Relaxed structures from a DFT study of Pb at the Σ7 (321)[-111] symmetric tilt grain boundary in fcc Al

They can include metastable forms and reference structures, such as a clean host or a free molecule. Learned potentials proposed many of the starting structures, and made any amorphous part.

A periodic cell (Al207Pb), relaxed in r2SCAN with the first 28 atoms held:
208
Lattice="9.2253 -4.3147 0 9.2253 8.6294 0 0 0 28.6391" pbc="T T T"
Al 3.16 0 0.498
Al 10.078 0 0.498
Al 7.772 4.315 0.498
Al 14.691 4.314 0.498
Al 10.19 -2.713 0.655
Al 7.884 1.602 0.655
Al 14.803 1.602 0.655
Al 12.497 5.917 0.655
Al 7.652 -1.274 1.023
Al 5.346 3.041 1.023
Al 12.265 3.041 1.023
Al 9.959 7.356 1.023
Al 5.524 0.343 1.956
Al 12.442 0.342 1.956
Al 10.136 4.657 1.956
Al 17.055 4.657 1.956
Al 3.689 -1.026 26.801
Al 10.607 -1.027 26.801
Al 8.301 3.288 26.801
Al 15.22 3.288 26.801
Al 6.038 -2.318 27.451
Al 3.732 1.997 27.451
Al 10.65 1.996 27.451
Al 8.344 6.311 27.451
Al 5.859 0.366 27.942
Al 12.777 0.365 27.942
Al 10.471 4.68 27.942
Al 17.39 4.68 27.942
Al 5.519 -2.417 2.418
Al 3.212 1.898 2.419
Al 10.131 1.897 2.419
Al 7.825 6.212 2.419
Al 3.203 -0.978 2.981
Al 10.122 -0.976 2.982
Al 7.815 3.338 2.982
Al 14.734 3.337 2.981
Al 0.932 0.578 3.408
Al 7.85 0.579 3.409
Al 5.544 4.893 3.408
Al 12.463 4.892 3.408
Al 7.838 -2.15 3.993
Al 5.531 2.164 3.993
Al 12.45 2.163 3.994
Al 10.144 6.478 3.993
Al 5.532 -0.615 4.564
Al 12.451 -0.615 4.565
Al 10.143 3.699 4.564
Al 17.063 3.699 4.563
Al 3.226 0.914 5.066
Al 10.145 0.914 5.067
Al 7.838 5.227 5.067
Al 14.757 5.228 5.062
Al 10.147 -1.872 5.612
Al 7.84 2.441 5.615
Al 14.759 2.44 5.61
Al 12.452 6.757 5.609
Al 0.932 -0.316 6.129
Al 7.851 -0.317 6.135
Al 5.546 3.997 6.133
Al 12.462 3.997 6.131
Al 7.843 -3.091 6.671
Al 5.536 1.22 6.673
Al 12.454 1.221 6.675
Al 10.147 5.535 6.672
Al 5.545 -1.556 7.206
Al 3.24 2.759 7.209
Al 10.156 2.758 7.209
Al 7.85 7.074 7.204
Al 3.238 -0.019 7.74
Al 10.158 -0.019 7.744
Al 7.85 4.293 7.746
Al 14.768 4.3 7.73
Al 10.16 -2.8 8.274
Al 7.854 1.513 8.282
Al 14.769 1.511 8.273
Al 12.461 5.829 8.271
Al 7.865 -1.257 8.815
Al 5.56 3.054 8.812
Al 12.474 3.056 8.811
Al 10.168 7.372 8.807
Al 17.083 4.596 9.346
Al 5.549 0.273 9.352
Al 12.465 0.28 9.353
Al 10.154 4.593 9.35
Al 5.552 -2.461 9.859
Al 3.252 1.847 9.858
Al 10.168 1.846 9.864
Al 7.856 6.166 9.854
Al 3.261 -0.957 10.411
Al 10.183 -0.964 10.42
Al 7.874 3.35 10.434
Al 14.794 3.378 10.378
Al 0.936 0.571 10.921
Al 7.858 0.562 10.939
Al 5.545 4.871 10.93
Al 12.457 4.886 10.915
Al 7.863 -2.19 11.474
Al 5.575 2.095 11.467
Al 12.485 2.134 11.48
Al 10.168 6.443 11.469
Al 12.483 -0.624 12.132
Al 10.157 3.712 12.148
Al 5.539 -0.603 12.192
Al 17.111 3.742 12.165
Al 7.881 5.294 12.445
Al 10.2 0.948 12.453
Al 3.258 0.956 12.452
Al 14.79 5.29 12.455
Al 14.829 2.398 12.964
Al 10.145 -2.023 13.092
Al 7.884 2.268 13.13
Al 12.43 6.635 13.062
Al 1.045 -0.413 13.612
Al 7.944 -0.444 13.612
Al 5.718 3.805 13.583
Al 12.542 3.992 13.601
Al 3.693 -0.067 14.828
Al 8.224 4.344 14.843
Al 15.212 4.288 14.843
Al 10.422 -0.044 14.86
Al 3.496 2.597 14.877
Al 10.361 2.749 14.887
Al 5.896 -1.63 14.978
Al 8.202 7.048 14.978
Pb 13.05 1.293 15.109
Al 8.443 -3.033 15.311
Al 6.109 1.264 15.287
Al 10.721 5.603 15.324
Al 8.173 -0.367 16.303
Al 1.332 -0.332 16.282
Al 5.967 3.908 16.316
Al 12.865 4.075 16.309
Al 10.566 -1.899 16.784
Al 8.248 2.392 16.757
Al 15.227 2.462 16.845
Al 12.869 6.755 16.797
Al 3.673 0.985 17.303
Al 10.551 0.957 17.348
Al 8.285 5.293 17.326
Al 15.21 5.302 17.332
Al 10.549 3.717 17.732
Al 5.92 -0.587 17.784
Al 12.855 -0.606 17.81
Al 17.491 3.744 17.772
Al 10.571 6.461 18.341
Al 8.268 -2.166 18.359
Al 5.96 2.131 18.367
Al 12.868 2.172 18.369
Al 1.355 0.607 18.915
Al 8.258 0.604 18.921
Al 5.951 4.923 18.912
Al 12.88 4.934 18.933
Al 3.65 -0.914 19.438
Al 10.569 -0.926 19.442
Al 8.267 3.394 19.416
Al 15.191 3.409 19.454
Al 5.965 -2.447 19.976
Al 3.658 1.861 19.973
Al 10.57 1.866 19.977
Al 8.269 6.179 19.966
Al 5.955 0.303 20.506
Al 12.874 0.309 20.503
Al 10.568 4.619 20.484
Al 17.495 4.622 20.499
Al 8.276 -1.234 21.041
Al 5.973 3.082 21.034
Al 12.888 3.083 21.039
Al 10.582 7.392 21.035
Al 10.582 -2.78 21.57
Al 8.272 1.539 21.568
Al 15.193 1.536 21.566
Al 12.883 5.853 21.571
Al 3.665 -0.003 22.113
Al 10.584 -0.001 22.112
Al 8.277 4.313 22.102
Al 15.198 4.314 22.116
Al 5.975 -1.54 22.643
Al 3.671 2.776 22.639
Al 10.587 2.779 22.638
Al 8.282 7.089 22.638
Al 8.272 -3.081 23.178
Al 5.964 1.235 23.179
Al 12.883 1.236 23.178
Al 10.576 5.547 23.174
Al 1.373 -0.306 23.724
Al 8.293 -0.304 23.723
Al 5.987 4.009 23.724
Al 12.905 4.011 23.727
Al 10.595 -1.883 24.217
Al 8.288 2.433 24.217
Al 15.206 2.431 24.218
Al 12.899 6.746 24.219
Al 3.659 0.927 24.794
Al 10.579 0.928 24.793
Al 8.271 5.242 24.791
Al 15.19 5.243 24.795
Al 6.007 -0.597 25.286
Al 12.927 -0.597 25.285
Al 10.619 3.717 25.285
Al 17.54 3.718 25.284
Al 8.299 -2.164 25.837
Al 5.992 2.151 25.837
Al 12.909 2.15 25.839
Al 10.602 6.464 25.836
Al 1.394 0.542 26.582
Al 8.313 0.544 26.577
Al 6.006 4.858 26.58
Al 12.925 4.857 26.581

A periodic cell (Al207Pb), relaxed in r2SCAN with the first 28 atoms held:
208
Lattice="9.2253 -4.3147 0 9.2253 8.6294 0 0 0 28.6391" pbc="T T T"
Al 3.16 0 0.498
Al 10.078 0 0.498
Al 7.772 4.315 0.498
Al 14.691 4.314 0.498
Al 10.19 -2.713 0.655
Al 7.884 1.602 0.655
Al 14.803 1.602 0.655
Al 12.497 5.917 0.655
Al 7.652 -1.274 1.023
Al 5.346 3.041 1.023
Al 12.265 3.041 1.023
Al 9.959 7.356 1.023
Al 5.524 0.343 1.956
Al 12.442 0.342 1.956
Al 10.136 4.657 1.956
Al 17.055 4.657 1.956
Al 3.689 -1.026 26.801
Al 10.607 -1.027 26.801
Al 8.301 3.288 26.801
Al 15.22 3.288 26.801
Al 6.038 -2.318 27.451
Al 3.732 1.997 27.451
Al 10.65 1.996 27.451
Al 8.344 6.311 27.451
Al 5.859 0.366 27.942
Al 12.777 0.365 27.942
Al 10.471 4.68 27.942
Al 17.39 4.68 27.942
Al 5.518 -2.417 2.416
Al 3.212 1.897 2.418
Al 10.132 1.897 2.417
Al 7.825 6.211 2.416
Al 3.203 -0.977 2.979
Al 10.122 -0.979 2.979
Al 7.815 3.337 2.979
Al 14.734 3.336 2.979
Al 0.931 0.578 3.406
Al 7.85 0.578 3.403
Al 5.543 4.891 3.407
Al 12.463 4.894 3.405
Al 7.836 -2.151 3.989
Al 5.529 2.164 3.992
Al 12.45 2.163 3.99
Al 10.143 6.479 3.989
Al 5.531 -0.615 4.562
Al 12.451 -0.617 4.564
Al 10.142 3.697 4.56
Al 17.062 3.698 4.56
Al 3.226 0.913 5.065
Al 10.144 0.911 5.061
Al 7.835 5.226 5.061
Al 14.757 5.226 5.063
Al 10.145 -1.873 5.611
Al 7.837 2.44 5.608
Al 14.757 2.437 5.608
Al 12.452 6.757 5.607
Al 0.932 -0.316 6.127
Al 7.85 -0.314 6.127
Al 5.543 3.995 6.134
Al 12.463 3.994 6.127
Al 7.84 -3.094 6.664
Al 5.531 1.223 6.674
Al 12.452 1.217 6.672
Al 10.146 5.53 6.661
Al 5.54 -1.555 7.2
Al 10.154 2.75 7.2
Al 3.234 2.758 7.213
Al 7.848 7.07 7.196
Al 3.237 -0.016 7.745
Al 10.154 -0.02 7.749
Al 7.847 4.295 7.733
Al 14.77 4.288 7.733
Al 10.153 -2.8 8.272
Al 7.847 1.518 8.269
Al 14.768 1.505 8.274
Al 12.461 5.822 8.264
Al 7.856 -1.248 8.787
Al 5.548 3.054 8.823
Al 12.479 3.053 8.803
Al 10.171 7.365 8.783
Al 10.162 4.574 9.331
Al 17.078 4.587 9.338
Al 5.539 0.282 9.355
Al 12.461 0.282 9.357
Al 5.542 -2.477 9.835
Al 7.86 6.159 9.848
Al 3.23 1.859 9.878
Al 10.164 1.853 9.858
Al 3.263 -0.973 10.414
Al 10.174 -0.947 10.426
Al 14.806 3.344 10.414
Al 7.87 3.369 10.41
Al 0.933 0.533 10.895
Al 7.842 0.586 10.919
Al 5.529 4.879 10.938
Al 12.482 4.864 10.923
Al 7.82 -2.162 11.404
Al 10.206 6.391 11.403
Al 5.55 2.13 11.492
Al 12.484 2.128 11.468
Al 5.527 -0.619 12.136
Al 12.446 -0.584 12.22
Al 10.176 3.726 12.189
Al 17.121 3.711 12.166
Al 3.261 0.943 12.444
Al 14.839 5.249 12.439
Al 7.889 5.304 12.45
Al 10.158 1.011 12.463
Al 14.781 2.32 13.093
Al 7.831 2.41 13.06
Al 12.557 6.551 13.116
Pb 9.863 -2.308 13.517
Al 7.812 -0.193 13.603
Al 5.662 3.947 13.612
Al 12.59 3.863 13.622
Al 10.327 7.816 13.651
Al 3.66 -0.003 14.832
Al 10.721 0.084 14.843
Al 8.292 4.332 14.848
Al 15.157 4.316 14.859
Al 5.884 -1.58 14.959
Al 3.668 2.738 15.022
Al 10.506 2.763 14.997
Al 8.137 7.047 15.003
Al 13.11 1.336 15.327
Al 6.112 1.289 15.398
Al 10.721 5.585 15.436
Al 8.208 -3.113 15.803
Al 1.306 -0.314 16.298
Al 8.272 -0.322 16.263
Al 5.952 3.997 16.293
Al 12.852 3.994 16.306
Al 10.576 -1.863 16.784
Al 8.267 2.43 16.772
Al 15.186 2.435 16.814
Al 12.884 6.744 16.774
Al 3.663 0.98 17.324
Al 10.587 0.992 17.337
Al 8.287 5.299 17.333
Al 15.155 5.281 17.382
Al 5.95 -0.577 17.757
Al 12.864 -0.57 17.767
Al 10.552 3.734 17.788
Al 17.476 3.695 17.869
Al 5.961 2.157 18.342
Al 10.58 6.476 18.348
Al 8.262 -2.137 18.404
Al 12.878 2.156 18.354
Al 1.353 0.619 18.927
Al 8.269 0.615 18.909
Al 5.963 4.925 18.926
Al 12.864 4.928 18.937
Al 3.663 -0.912 19.428
Al 10.582 -0.909 19.435
Al 8.269 3.397 19.429
Al 15.179 3.395 19.458
Al 5.965 -2.443 19.989
Al 3.664 1.873 19.966
Al 10.579 1.869 19.977
Al 8.276 6.167 19.993
Al 5.962 0.313 20.489
Al 12.882 0.31 20.497
Al 10.571 4.625 20.504
Al 17.494 4.627 20.519
Al 5.976 3.08 21.038
Al 12.889 3.08 21.046
Al 10.59 7.399 21.04
Al 8.282 -1.222 21.055
Al 10.587 -2.773 21.572
Al 8.277 1.542 21.567
Al 15.193 1.536 21.576
Al 12.886 5.856 21.575
Al 3.671 0.002 22.107
Al 10.59 0.002 22.112
Al 8.28 4.31 22.118
Al 15.199 4.316 22.115
Al 5.977 -1.533 22.646
Al 3.674 2.777 22.639
Al 10.59 2.778 22.644
Al 8.285 7.092 22.648
Al 8.273 -3.077 23.187
Al 5.968 1.237 23.178
Al 12.885 1.235 23.181
Al 10.578 5.549 23.183
Al 1.378 -0.303 23.726
Al 8.296 -0.301 23.729
Al 5.987 4.011 23.727
Al 12.907 4.013 23.728
Al 10.596 -1.881 24.221
Al 8.288 2.431 24.219
Al 15.207 2.433 24.221
Al 12.902 6.75 24.221
Al 3.66 0.929 24.793
Al 10.579 0.929 24.794
Al 8.273 5.242 24.795
Al 15.191 5.244 24.797
Al 6.009 -0.595 25.288
Al 12.927 -0.596 25.285
Al 10.621 3.719 25.287
Al 17.541 3.719 25.288
Al 8.298 -2.163 25.84
Al 5.992 2.151 25.839
Al 12.91 2.152 25.84
Al 10.603 6.466 25.84
Al 1.394 0.544 26.583
Al 8.313 0.544 26.584
Al 6.006 4.857 26.582
Al 12.925 4.857 26.587

A periodic cell (Al207Pb), relaxed in r2SCAN with the first 28 atoms held:
208
Lattice="9.2253 -4.3147 0 9.2253 8.6294 0 0 0 28.6391" pbc="T T T"
Al 3.16 0 0.498
Al 10.078 0 0.498
Al 7.772 4.315 0.498
Al 14.691 4.314 0.498
Al 10.19 -2.713 0.655
Al 7.884 1.602 0.655
Al 14.803 1.602 0.655
Al 12.497 5.917 0.655
Al 7.652 -1.274 1.023
Al 5.346 3.041 1.023
Al 12.265 3.041 1.023
Al 9.959 7.356 1.023
Al 5.524 0.343 1.956
Al 12.442 0.342 1.956
Al 10.136 4.657 1.956
Al 17.055 4.657 1.956
Al 3.689 -1.026 26.801
Al 10.607 -1.027 26.801
Al 8.301 3.288 26.801
Al 15.22 3.288 26.801
Al 6.038 -2.318 27.451
Al 3.732 1.997 27.451
Al 10.65 1.996 27.451
Al 8.344 6.311 27.451
Al 5.859 0.366 27.942
Al 12.777 0.365 27.942
Al 10.471 4.68 27.942
Al 17.39 4.68 27.942
Al 5.528 -2.417 2.416
Al 3.222 1.897 2.413
Al 10.141 1.899 2.413
Al 7.835 6.214 2.415
Al 3.217 -0.979 2.977
Al 10.137 -0.978 2.978
Al 7.83 3.338 2.978
Al 14.748 3.338 2.977
Al 0.946 0.577 3.398
Al 7.865 0.578 3.397
Al 5.559 4.892 3.399
Al 12.476 4.892 3.397
Al 7.856 -2.15 3.986
Al 5.55 2.164 3.986
Al 12.468 2.164 3.985
Al 10.162 6.479 3.985
Al 5.555 -0.615 4.556
Al 12.474 -0.617 4.558
Al 10.169 3.697 4.556
Al 17.086 3.698 4.556
Al 3.254 0.914 5.055
Al 10.173 0.914 5.053
Al 7.863 5.228 5.055
Al 14.783 5.229 5.054
Al 10.177 -1.873 5.595
Al 7.87 2.441 5.602
Al 14.788 2.441 5.601
Al 12.483 6.757 5.599
Al 0.965 -0.317 6.119
Al 7.884 -0.314 6.116
Al 5.575 3.998 6.119
Al 12.497 3.999 6.12
Al 7.877 -3.091 6.651
Al 5.572 1.224 6.66
Al 12.491 1.219 6.658
Al 10.183 5.535 6.652
Al 5.583 -1.552 7.191
Al 3.28 2.759 7.197
Al 10.198 2.759 7.193
Al 7.889 7.071 7.191
Al 3.284 -0.018 7.726
Al 10.202 -0.017 7.715
Al 7.893 4.29 7.725
Al 14.814 4.294 7.727
Al 10.208 -2.795 8.252
Al 7.896 1.519 8.261
Al 14.815 1.511 8.26
Al 12.512 5.832 8.257
Al 7.913 -1.248 8.776
Al 5.603 3.054 8.802
Al 12.522 3.052 8.793
Al 10.221 7.375 8.784
Al 5.6 0.285 9.339
Al 12.524 0.278 9.336
Al 10.214 4.595 9.325
Al 17.132 4.598 9.319
Al 5.616 -2.466 9.838
Al 10.216 1.83 9.834
Al 7.923 6.137 9.839
Al 3.304 1.85 9.86
Al 3.323 -0.948 10.4
Al 10.238 -0.938 10.38
Al 7.923 3.358 10.399
Al 14.845 3.352 10.386
Al 1.008 0.578 10.887
Al 7.916 0.579 10.918
Al 5.615 4.89 10.92
Al 12.538 4.885 10.893
Al 7.934 -2.166 11.418
Al 10.262 6.437 11.442
Al 5.624 2.13 11.473
Al 12.543 2.112 11.455
Al 10.228 3.651 12.021
Al 17.155 3.653 11.982
Al 5.638 -0.596 12.1
Al 12.553 -0.588 12.13
Al 14.875 5.243 12.422
Al 3.343 0.961 12.481
Al 10.246 0.961 12.47
Al 7.959 5.257 12.466
Al 10.269 -1.894 12.985
Al 12.632 6.679 13.049
Al 7.906 2.341 13.075
Al 14.838 2.33 13.068
Al 1.052 -0.366 13.516
Al 7.978 -0.343 13.601
Al 5.698 3.924 13.594
Al 12.607 3.886 13.553
Al 7.981 -3.104 14.035
Al 10.415 5.471 14.111
Al 7.958 7.043 14.787
Al 3.536 -0.031 14.93
Al 10.618 0.02 14.903
Al 3.627 2.719 14.913
Al 10.432 2.746 14.937
Al 8.137 4.277 14.911
Al 14.964 4.326 14.908
Al 5.831 -1.534 14.956
Al 6.113 1.299 15.224
Al 13.059 1.324 15.188
Pb 10.098 -2.662 16.14
Al 10.356 7.335 16.06
Al 8.187 -0.289 16.289
Al 5.842 3.975 16.306
Al 12.668 3.969 16.273
Al 8.187 2.423 16.809
Al 15.115 2.431 16.795
Al 12.85 6.702 16.832
Al 8.244 5.333 17.339
Al 3.654 0.994 17.366
Al 10.518 0.997 17.353
Al 15.162 5.279 17.365
Al 12.75 -0.581 17.723
Al 5.901 -0.586 17.759
Al 10.47 3.715 17.807
Al 17.459 3.726 17.78
Al 8.197 -2.152 18.417
Al 5.912 2.149 18.368
Al 12.83 2.148 18.356
Al 10.558 6.437 18.505
Al 1.319 0.592 18.948
Al 8.223 0.607 18.933
Al 5.895 4.911 18.912
Al 12.843 4.898 18.931
Al 10.533 -0.924 19.419
Al 15.151 3.384 19.448
Al 3.632 -0.915 19.459
Al 8.212 3.402 19.452
Al 5.922 -2.451 19.999
Al 3.613 1.879 19.975
Al 10.535 1.869 19.993
Al 8.221 6.175 19.997
Al 5.926 0.307 20.505
Al 12.838 0.309 20.497
Al 10.536 4.6 20.542
Al 17.458 4.614 20.518
Al 5.932 3.078 21.043
Al 8.244 -1.229 21.064
Al 12.861 3.076 21.053
Al 10.557 7.401 21.09
Al 10.553 -2.778 21.575
Al 8.242 1.541 21.579
Al 15.158 1.528 21.575
Al 12.857 5.847 21.585
Al 3.643 0.005 22.121
Al 10.555 -0.009 22.105
Al 8.246 4.312 22.126
Al 15.17 4.309 22.121
Al 3.645 2.777 22.642
Al 5.951 -1.536 22.652
Al 10.562 2.763 22.656
Al 8.257 7.085 22.655
Al 8.25 -3.081 23.191
Al 5.944 1.237 23.183
Al 12.86 1.23 23.181
Al 10.557 5.543 23.196
Al 1.36 -0.301 23.741
Al 8.276 -0.304 23.732
Al 5.967 4.01 23.731
Al 12.888 4.006 23.735
Al 10.579 -1.879 24.221
Al 8.27 2.43 24.225
Al 15.188 2.427 24.224
Al 12.887 6.744 24.227
Al 3.648 0.928 24.798
Al 10.566 0.927 24.801
Al 8.258 5.24 24.801
Al 15.177 5.241 24.801
Al 5.999 -0.596 25.289
Al 12.915 -0.597 25.286
Al 10.612 3.718 25.294
Al 17.529 3.718 25.29
Al 8.291 -2.163 25.844
Al 5.985 2.149 25.843
Al 12.903 2.15 25.844
Al 10.597 6.465 25.846
Al 1.391 0.543 26.59
Al 8.309 0.542 26.591
Al 5.999 4.857 26.581
Al 12.922 4.856 26.587

A periodic cell (Al207Pb), relaxed in r2SCAN with the first 28 atoms held:
208
Lattice="9.2253 -4.3147 0 9.2253 8.6294 0 0 0 28.6391" pbc="T T T"
Al 3.16 0 0.498
Al 10.078 0 0.498
Al 7.772 4.315 0.498
Al 14.691 4.314 0.498
Al 10.19 -2.713 0.655
Al 7.884 1.602 0.655
Al 14.803 1.602 0.655
Al 12.497 5.917 0.655
Al 7.652 -1.274 1.023
Al 5.346 3.041 1.023
Al 12.265 3.041 1.023
Al 9.959 7.356 1.023
Al 5.524 0.343 1.956
Al 12.442 0.342 1.956
Al 10.136 4.657 1.956
Al 17.055 4.657 1.956
Al 3.689 -1.026 26.801
Al 10.607 -1.027 26.801
Al 8.301 3.288 26.801
Al 15.22 3.288 26.801
Al 6.038 -2.318 27.451
Al 3.732 1.997 27.451
Al 10.65 1.996 27.451
Al 8.344 6.311 27.451
Al 5.859 0.366 27.942
Al 12.777 0.365 27.942
Al 10.471 4.68 27.942
Al 17.39 4.68 27.942
Al 5.514 -2.416 2.417
Al 3.207 1.898 2.416
Al 10.126 1.899 2.415
Al 7.819 6.214 2.416
Al 3.195 -0.976 2.979
Al 10.114 -0.977 2.978
Al 7.806 3.34 2.979
Al 14.726 3.339 2.982
Al 0.923 0.58 3.408
Al 7.843 0.582 3.405
Al 5.535 4.896 3.41
Al 12.456 4.896 3.409
Al 7.826 -2.15 3.99
Al 5.518 2.167 3.991
Al 12.439 2.166 3.993
Al 10.132 6.482 3.988
Al 5.518 -0.613 4.561
Al 12.436 -0.614 4.563
Al 10.131 3.703 4.559
Al 17.049 3.702 4.564
Al 3.21 0.915 5.065
Al 10.13 0.915 5.058
Al 7.821 5.232 5.061
Al 14.743 5.228 5.067
Al 10.127 -1.873 5.606
Al 7.821 2.445 5.606
Al 14.741 2.445 5.616
Al 12.437 6.76 5.608
Al 0.912 -0.314 6.128
Al 7.83 -0.315 6.125
Al 5.521 4.004 6.133
Al 12.447 4.002 6.133
Al 7.819 -3.093 6.674
Al 5.51 1.225 6.67
Al 12.433 1.225 6.677
Al 10.127 5.545 6.658
Al 5.521 -1.551 7.202
Al 3.211 2.763 7.207
Al 10.134 2.763 7.192
Al 7.826 7.08 7.209
Al 3.211 -0.013 7.742
Al 10.131 -0.021 7.727
Al 7.82 4.305 7.729
Al 14.746 4.299 7.753
Al 10.127 -2.806 8.267
Al 7.817 1.517 8.259
Al 14.741 1.522 8.285
Al 12.441 5.838 8.268
Al 7.832 -1.255 8.802
Al 5.514 3.066 8.808
Al 12.453 3.061 8.818
Al 10.142 7.375 8.811
Al 10.13 4.611 9.307
Al 5.508 0.284 9.35
Al 12.432 0.284 9.367
Al 17.045 4.595 9.362
Al 10.129 1.841 9.817
Al 5.526 -2.45 9.856
Al 3.206 1.853 9.863
Al 7.825 6.173 9.859
Al 10.148 -0.974 10.392
Al 3.237 -0.944 10.425
Al 7.817 3.365 10.378
Al 14.77 3.366 10.454
Al 0.888 0.557 10.922
Al 7.792 0.573 10.9
Al 5.5 4.892 10.943
Al 12.444 4.904 10.91
Al 7.836 -2.166 11.467
Al 5.499 2.141 11.465
Al 12.449 2.139 11.502
Al 10.139 6.448 11.478
Al 10.128 3.707 11.954
Al 5.522 -0.552 12.232
Al 12.411 -0.591 12.223
Al 17.047 3.729 12.23
Al 10.116 0.908 12.375
Al 7.855 5.276 12.436
Al 3.216 0.983 12.469
Al 14.797 5.346 12.451
Al 7.769 2.34 13.021
Al 10.072 -2.049 13.066
Al 14.726 2.268 13.147
Al 12.417 6.647 13.072
Al 1.05 -0.405 13.622
Al 7.971 -0.37 13.61
Al 5.609 3.896 13.623
Al 12.683 4.011 13.578
Al 10.666 -0.129 14.804
Al 3.749 -0.038 14.83
Pb 10.429 2.745 14.828
Al 15.291 4.312 14.81
Al 8.07 4.378 14.865
Al 5.96 -1.601 14.996
Al 3.638 2.65 15.009
Al 8.258 7.053 14.998
Al 8.489 -3.012 15.335
Al 6.203 1.279 15.282
Al 13.116 1.199 15.408
Al 10.779 5.728 15.383
Al 1.377 -0.295 16.304
Al 8.299 -0.32 16.285
Al 5.912 3.909 16.34
Al 12.958 4.021 16.29
Al 15.245 2.391 16.746
Al 10.609 -1.906 16.807
Al 12.935 6.749 16.796
Al 8.226 2.426 16.87
Al 3.716 0.961 17.332
Al 8.338 5.273 17.345
Al 15.251 5.285 17.317
Al 10.602 0.922 17.364
Al 5.993 -0.582 17.765
Al 12.873 -0.608 17.808
Al 10.609 3.725 17.84
Al 17.512 3.724 17.765
Al 8.302 -2.168 18.342
Al 12.91 2.143 18.318
Al 10.615 6.467 18.346
Al 5.969 2.132 18.406
Al 1.382 0.599 18.93
Al 8.289 0.591 18.945
Al 5.992 4.92 18.923
Al 12.923 4.924 18.924
Al 3.693 -0.926 19.439
Al 15.218 3.385 19.412
Al 10.597 -0.934 19.455
Al 8.296 3.393 19.467
Al 5.999 -2.456 19.966
Al 3.677 1.851 19.99
Al 10.606 1.853 19.988
Al 8.306 6.177 19.973
Al 5.981 0.291 20.515
Al 12.903 0.304 20.498
Al 10.603 4.622 20.509
Al 17.516 4.614 20.493
Al 8.301 -1.247 21.048
Al 12.918 3.074 21.027
Al 10.612 7.389 21.039
Al 5.992 3.078 21.054
Al 10.601 -2.789 21.579
Al 8.296 1.529 21.583
Al 15.217 1.535 21.566
Al 12.915 5.845 21.572
Al 3.687 -0.011 22.119
Al 10.607 -0.009 22.117
Al 8.301 4.312 22.119
Al 15.221 4.306 22.102
Al 5.995 -1.549 22.645
Al 3.687 2.772 22.646
Al 10.61 2.774 22.645
Al 8.302 7.088 22.64
Al 8.287 -3.088 23.181
Al 5.981 1.228 23.184
Al 12.902 1.231 23.178
Al 10.596 5.547 23.183
Al 1.388 -0.311 23.729
Al 8.308 -0.31 23.73
Al 6.002 4.008 23.73
Al 12.922 4.005 23.722
Al 10.605 -1.89 24.223
Al 8.301 2.429 24.223
Al 15.22 2.43 24.218
Al 12.913 6.74 24.222
Al 3.67 0.923 24.795
Al 10.59 0.925 24.795
Al 8.282 5.241 24.797
Al 15.201 5.238 24.793
Al 6.017 -0.599 25.288
Al 12.935 -0.599 25.288
Al 10.63 3.716 25.287
Al 17.549 3.715 25.287
Al 8.303 -2.166 25.841
Al 5.996 2.149 25.841
Al 12.916 2.149 25.838
Al 10.609 6.463 25.841
Al 1.398 0.542 26.584
Al 8.317 0.541 26.586
Al 6.01 4.858 26.581
Al 12.928 4.856 26.583
